Relaxed structures: Cmc21 Si2N2O(010) on P63/mmc AgCoO2(0001)

1 cell of Si2N2O(010) on 6 of AgCoO2(0001), with [001] along [1-100]; the film is strained by +1.9% and −3.6% in the plane and +0.6% along its normal. The learned potential PET-MAD placed the film on the substrate, for up to three pairs of terminations. DFT then relaxed up to 6 Å on each side of the interface, with the rest of the substrate held and the rest of the film rigid, and the same atoms of each slab alone.

The interface (24 Ag, 24 Co, 28 N, 62 O and 28 Si atoms), relaxed in r2SCAN+rVV10:
166
Lattice="0 4.9414 0 -8.5588 0 0 0 0 57.6" pbc="T T F"
Ag -7.124 0.669 7.054
Ag -4.271 0.669 7.054
Ag -1.418 0.669 7.054
O -5.706 1.622 8.738
O -2.853 1.622 8.738
O 0 1.622 8.738
O -7.132 4.153 8.78
O -4.279 4.153 8.78
O -1.426 4.153 8.78
Co -5.707 0.002 9.734
Co -2.854 0.002 9.734
Co -0.002 0.002 9.734
Co -7.134 2.477 9.68
Co -4.281 2.477 9.68
Co -1.428 2.477 9.68
O -5.707 3.282 10.641
O -2.854 3.282 10.641
O -0.001 3.282 10.641
O -7.134 0.843 10.658
O -4.281 0.843 10.658
O -1.428 0.843 10.658
Ag -7.132 0.824 12.75
Ag -4.279 0.824 12.75
Ag -1.427 0.824 12.75
Ag -5.706 3.294 12.75
Ag -2.853 3.294 12.75
Ag 0 3.294 12.75
O -7.132 0.824 14.852
O -4.279 0.824 14.852
O -1.427 0.824 14.852
O -5.706 3.294 14.852
O -2.853 3.294 14.852
O 0 3.294 14.852
Co -5.706 0 15.811
Co -2.853 0 15.811
Co 0 0 15.811
Co -7.132 2.471 15.811
Co -4.279 2.471 15.811
Co -1.427 2.471 15.811
O -5.706 1.647 16.77
O -2.853 1.647 16.77
O 0 1.647 16.77
O -7.132 4.118 16.77
O -4.279 4.118 16.77
O -1.427 4.118 16.77
Ag -5.706 1.647 18.872
Ag -2.853 1.647 18.872
Ag 0 1.647 18.872
Ag -7.132 4.118 18.872
Ag -4.279 4.118 18.872
Ag -1.427 4.118 18.872
O -5.706 1.647 20.973
O -2.853 1.647 20.973
O 0 1.647 20.973
O -7.132 4.118 20.973
O -4.279 4.118 20.973
O -1.427 4.118 20.973
Co -5.706 0 21.932
Co -2.853 0 21.932
Co 0 0 21.932
Co -7.132 2.471 21.932
Co -4.279 2.471 21.932
Co -1.427 2.471 21.932
O -7.132 0.824 22.891
O -4.279 0.824 22.891
O -1.427 0.824 22.891
O -5.706 3.294 22.891
O -2.853 3.294 22.891
O 0 3.294 22.891
Ag -7.132 0.824 24.993
Ag -4.279 0.824 24.993
Ag -1.427 0.824 24.993
Ag -5.706 3.294 24.993
Ag -2.853 3.294 24.993
Ag 0 3.294 24.993
O -7.144 0.826 27.084
O -4.277 0.834 27.1
O -1.44 0.843 27.12
O -5.704 3.305 27.083
O -2.856 3.326 27.111
O -0.021 3.324 27.096
Co -5.707 0.008 28.032
Co -7.133 2.481 28.015
Co -4.293 2.49 28.045
Co -2.858 0.008 28.096
Co -0.017 0.01 28.076
Co -1.433 2.509 28.07
O -5.723 1.65 28.988
O -8.538 1.689 29.003
O -2.879 1.69 29.024
O -7.149 4.134 28.997
O -4.29 4.137 29.034
O -1.432 4.125 29.05
Ag -8.006 2.84 30.708
Ag -3.168 2.856 30.709
Ag -6.101 0.512 30.848
O -1.236 1.265 32.216
Si -2.814 0.985 32.345
N -7.766 4.335 32.257
N -3.204 4.305 32.263
Si -8.217 1.013 32.36
O -5.505 3.508 33.267
Si -7.077 3.5 33.574
Si -3.924 3.494 33.558
N -7.588 1.844 33.731
N -3.45 1.822 33.713
N -7.381 4.286 35.086
N -3.654 4.276 35.085
Si -7.088 1.037 35.191
Si -3.942 1.027 35.181
O -5.515 1.329 35.397
O -1.238 3.74 35.961
Si -8.251 3.501 36.348
Si -2.785 3.496 36.347
N -7.905 1.812 36.493
N -3.125 1.805 36.488
N -7.943 4.279 37.855
N -3.092 4.277 37.854
Si -8.258 1.03 37.992
Si -2.776 1.027 37.991
O -1.238 1.297 38.383
O -5.517 3.767 38.719
Si -7.055 3.498 39.108
Si -3.977 3.5 39.109
N -7.371 1.807 39.247
N -3.664 1.808 39.245
N -7.371 4.277 40.615
N -3.664 4.279 40.616
Si -7.056 1.027 40.753
Si -3.978 1.03 40.753
O -5.517 1.297 41.145
O -1.237 3.767 41.48
Si -8.257 3.5 41.871
Si -2.776 3.498 41.869
N -7.944 1.808 42.007
N -3.092 1.807 42.008
N -7.943 4.279 43.377
N -3.092 4.277 43.376
Si -8.258 1.03 43.514
Si -2.776 1.027 43.514
O -1.238 1.297 43.906
O -5.517 3.767 44.242
Si -7.055 3.498 44.631
Si -3.977 3.5 44.632
N -7.371 1.807 44.769
N -3.664 1.808 44.768
N -7.4 4.279 46.13
N -3.63 4.281 46.13
Si -7.07 1.032 46.28
Si -3.962 1.033 46.281
O -5.517 1.273 46.668
O -1.237 3.854 47.225
Si -8.238 3.502 47.419
Si -2.795 3.504 47.419
N -7.977 1.806 47.517
N -3.051 1.807 47.515
N -7.717 4.313 48.888
N -3.313 4.314 48.888
Si -8.204 1.047 49.095
Si -2.825 1.048 49.093
O -1.236 1.065 49.414
Si -6.909 3.326 49.988
Si -4.12 3.33 49.991
N -7.286 1.8 50.264
N -3.747 1.803 50.258
O -5.516 3.967 50.524

The strained slab of Cmc21 Si2N2O(010) alone (28 N, 14 O and 28 Si atoms), relaxed in r2SCAN+rVV10:
70
Lattice="0 4.9414 0 -8.5588 0 0 0 0 32" pbc="T T F"
O -1.24 1.495 6.775
N -8.001 4.297 7.028
N -3.036 4.295 7.027
Si -8.4 0.875 7.314
Si -2.638 0.873 7.313
O -5.519 3.531 7.882
Si -7.106 3.535 8.212
Si -3.931 3.534 8.211
N -7.604 1.86 8.425
N -3.434 1.858 8.424
N -7.334 4.293 9.79
N -3.704 4.292 9.789
Si -7.075 1.049 9.891
Si -3.962 1.048 9.89
O -5.519 1.406 10.081
O -1.24 3.767 10.632
Si -8.246 3.522 11.028
Si -2.792 3.52 11.027
N -7.915 1.826 11.179
N -3.122 1.824 11.178
N -7.945 4.296 12.543
N -3.094 4.294 12.542
Si -8.26 1.047 12.68
Si -2.778 1.044 12.679
O -1.24 1.314 13.071
O -5.519 3.784 13.407
Si -7.057 3.515 13.796
Si -3.979 3.517 13.797
N -7.373 1.824 13.935
N -3.667 1.824 13.933
N -7.373 4.294 15.303
N -3.666 4.296 15.304
Si -7.057 1.044 15.441
Si -3.98 1.047 15.441
O -5.519 1.314 15.833
O -1.239 3.784 16.168
Si -8.259 3.517 16.559
Si -2.778 3.515 16.558
N -7.946 1.824 16.695
N -3.094 1.824 16.696
N -7.945 4.296 18.065
N -3.094 4.294 18.064
Si -8.26 1.047 18.202
Si -2.778 1.044 18.202
O -1.24 1.314 18.594
O -5.519 3.784 18.93
Si -7.057 3.515 19.319
Si -3.979 3.517 19.32
N -7.373 1.824 19.457
N -3.667 1.824 19.456
N -7.402 4.296 20.818
N -3.632 4.298 20.818
Si -7.072 1.049 20.968
Si -3.964 1.05 20.969
O -5.519 1.29 21.356
O -1.239 3.871 21.913
Si -8.24 3.519 22.107
Si -2.796 3.521 22.107
N -7.979 1.823 22.205
N -3.053 1.824 22.203
N -7.719 4.33 23.576
N -3.315 4.331 23.576
Si -8.207 1.064 23.783
Si -2.827 1.065 23.781
O -1.238 1.082 24.102
Si -6.911 3.343 24.677
Si -4.122 3.347 24.679
N -3.749 1.819 24.946
N -7.288 1.817 24.952
O -5.518 3.984 25.212

The interface (24 Ag, 24 Co, 28 N, 62 O and 28 Si atoms), relaxed in r2SCAN+rVV10:
166
Lattice="0 4.9414 0 -8.5588 0 0 0 0 57.6" pbc="T T F"
Ag -7.124 0.669 6.904
Ag -4.271 0.669 6.904
Ag -1.418 0.669 6.904
O -5.706 1.622 8.587
O -2.853 1.622 8.587
O 0 1.622 8.587
O -7.132 4.153 8.629
O -4.279 4.153 8.629
O -1.426 4.153 8.629
Co -7.134 2.477 9.529
Co -4.281 2.477 9.529
Co -1.428 2.477 9.529
Co -5.707 0.002 9.583
Co -2.854 0.002 9.583
Co -0.002 0.002 9.583
O -7.134 0.843 10.507
O -4.281 0.843 10.507
O -1.428 0.843 10.507
O -5.707 3.282 10.49
O -2.854 3.282 10.49
O -0.001 3.282 10.49
Ag -7.132 0.824 12.6
Ag -4.279 0.824 12.6
Ag -1.427 0.824 12.6
Ag -5.706 3.294 12.6
Ag -2.853 3.294 12.6
Ag 0 3.294 12.6
O -7.132 0.824 14.701
O -4.279 0.824 14.701
O -1.427 0.824 14.701
O -5.706 3.294 14.701
O -2.853 3.294 14.701
O 0 3.294 14.701
Co -5.706 0 15.66
Co -2.853 0 15.66
Co 0 0 15.66
Co -7.132 2.471 15.66
Co -4.279 2.471 15.66
Co -1.427 2.471 15.66
O -5.706 1.647 16.619
O -2.853 1.647 16.619
O 0 1.647 16.619
O -7.132 4.118 16.619
O -4.279 4.118 16.619
O -1.427 4.118 16.619
Ag -5.706 1.647 18.721
Ag -2.853 1.647 18.721
Ag 0 1.647 18.721
Ag -7.132 4.118 18.721
Ag -4.279 4.118 18.721
Ag -1.427 4.118 18.721
O -5.706 1.647 20.823
O -2.853 1.647 20.823
O 0 1.647 20.823
O -7.132 4.118 20.823
O -4.279 4.118 20.823
O -1.427 4.118 20.823
Co -5.706 0 21.781
Co -2.853 0 21.781
Co 0 0 21.781
Co -7.132 2.471 21.781
Co -4.279 2.471 21.781
Co -1.427 2.471 21.781
O -7.132 0.824 22.74
O -4.279 0.824 22.74
O -1.427 0.824 22.74
O -5.706 3.294 22.74
O -2.853 3.294 22.74
O 0 3.294 22.74
Ag -7.132 0.824 24.842
Ag -4.279 0.824 24.842
Ag -1.427 0.824 24.842
Ag -5.706 3.294 24.842
Ag -2.853 3.294 24.842
Ag 0 3.294 24.842
O -7.112 0.818 26.943
O -1.444 0.818 26.943
O -8.557 3.301 26.924
O -5.685 3.317 26.95
O -4.277 0.818 26.97
O -2.871 3.318 26.95
Co 0.001 0.019 27.893
Co -7.141 2.478 27.872
Co -4.277 2.483 27.905
Co -1.415 2.478 27.872
Co -5.699 4.93 27.943
Co -2.856 4.931 27.945
O -5.71 1.665 28.845
O -2.842 1.666 28.846
O -0.001 1.677 28.809
O -7.141 4.121 28.851
O -4.28 4.086 28.926
O -1.416 4.122 28.852
Ag -5.822 2.709 30.643
Ag -8.529 3.443 30.629
Ag -2.658 2.694 30.654
O -8.499 1.131 31.593
Si -6.926 0.878 32.023
Si -1.514 0.874 32.02
N -6.494 4.192 32.115
N -1.937 4.185 32.114
N -6.641 1.71 33.506
N -1.79 1.706 33.506
Si -6.923 3.428 33.589
Si -1.509 3.424 33.59
O -8.495 3.666 33.909
O -4.216 1.194 34.367
Si -5.753 0.923 34.767
Si -2.679 0.921 34.767
N -6.09 4.178 34.905
N -2.342 4.176 34.905
N -6.067 1.703 36.273
N -2.364 1.702 36.273
Si -5.759 3.398 36.405
Si -2.672 3.396 36.405
O -4.216 3.667 36.787
O -8.495 1.194 37.136
Si -6.955 0.924 37.529
Si -1.475 0.922 37.528
N -6.643 4.173 37.665
N -1.79 4.173 37.667
N -6.642 1.703 39.036
N -1.791 1.701 39.035
Si -6.956 3.396 39.173
Si -1.475 3.393 39.172
O -8.495 3.662 39.565
O -4.215 1.191 39.9
Si -5.754 0.922 40.289
Si -2.676 0.924 40.291
N -6.07 4.173 40.428
N -2.363 4.173 40.427
N -6.07 1.701 41.796
N -2.363 1.703 41.797
Si -5.754 3.393 41.934
Si -2.677 3.396 41.934
O -4.216 3.662 42.326
O -8.495 1.191 42.662
Si -6.955 0.924 43.052
Si -1.475 0.922 43.051
N -6.643 4.173 43.188
N -1.79 4.173 43.189
N -6.642 1.703 44.559
N -1.791 1.701 44.557
Si -6.956 3.396 44.696
Si -1.475 3.393 44.695
O -8.495 3.662 45.087
O -4.216 1.184 45.405
Si -5.753 0.925 45.81
Si -2.678 0.923 45.81
N -6.067 4.175 45.947
N -2.364 4.172 45.946
N -6.05 1.706 47.316
N -2.381 1.704 47.315
Si -5.734 3.39 47.439
Si -2.695 3.389 47.441
O -4.215 3.706 47.844
O -8.496 1.081 48.038
Si -6.964 0.964 48.591
Si -1.468 0.962 48.592
N -6.628 4.199 48.704
N -1.797 4.196 48.702
Si -1.259 3.245 49.958
Si -7.167 3.253 49.963
N -6.753 1.712 50.074
N -1.685 1.707 50.074
O -8.495 3.878 50.689

The strained slab of Cmc21 Si2N2O(010) alone (28 N, 14 O and 28 Si atoms), relaxed in r2SCAN+rVV10:
70
Lattice="0 4.9414 0 -8.5588 0 0 0 0 33.6" pbc="T T F"
O -8.492 1.394 7.219
N -6.733 4.181 7.825
N -1.694 4.18 7.825
Si -7.16 0.776 7.942
Si -1.264 0.774 7.943
N -6.621 1.728 9.199
N -1.804 1.727 9.198
Si -6.959 3.437 9.305
Si -1.467 3.436 9.306
O -8.492 3.539 9.851
O -4.213 1.24 10.055
Si -5.732 0.924 10.466
Si -2.693 0.923 10.466
N -6.051 4.181 10.59
N -2.376 4.18 10.59
N -6.066 1.707 11.961
N -2.36 1.706 11.961
Si -5.752 3.401 12.098
Si -2.675 3.4 12.098
O -4.213 3.659 12.504
O -8.492 1.196 12.823
Si -6.953 0.927 13.217
Si -1.472 0.925 13.216
N -6.64 4.177 13.353
N -1.788 4.176 13.354
N -6.639 1.707 14.724
N -1.788 1.704 14.723
Si -6.954 3.399 14.861
Si -1.472 3.396 14.86
O -8.493 3.666 15.252
O -4.213 1.194 15.588
Si -5.751 0.925 15.977
Si -2.673 0.927 15.978
N -6.067 4.176 16.115
N -2.361 4.177 16.114
N -6.067 1.704 17.484
N -2.36 1.707 17.485
Si -5.752 3.396 17.621
Si -2.674 3.399 17.622
O -4.213 3.666 18.013
O -8.492 1.194 18.349
Si -6.953 0.927 18.739
Si -1.472 0.925 18.738
N -6.64 4.177 18.875
N -1.788 4.176 18.877
N -6.639 1.707 20.246
N -1.788 1.704 20.245
Si -6.954 3.399 20.383
Si -1.472 3.396 20.382
O -8.493 3.666 20.774
O -4.213 1.187 21.093
Si -5.75 0.929 21.498
Si -2.676 0.926 21.497
N -6.064 4.179 21.634
N -2.361 4.175 21.634
N -6.047 1.709 23.004
N -2.378 1.708 23.003
Si -5.732 3.393 23.127
Si -2.692 3.392 23.128
O -4.213 3.71 23.532
O -8.493 1.084 23.726
Si -6.961 0.968 24.279
Si -1.465 0.965 24.279
N -6.625 4.203 24.391
N -1.794 4.199 24.39
Si -1.257 3.248 25.646
Si -7.164 3.256 25.651
N -6.751 1.715 25.762
N -1.682 1.711 25.762
O -8.493 3.881 26.377
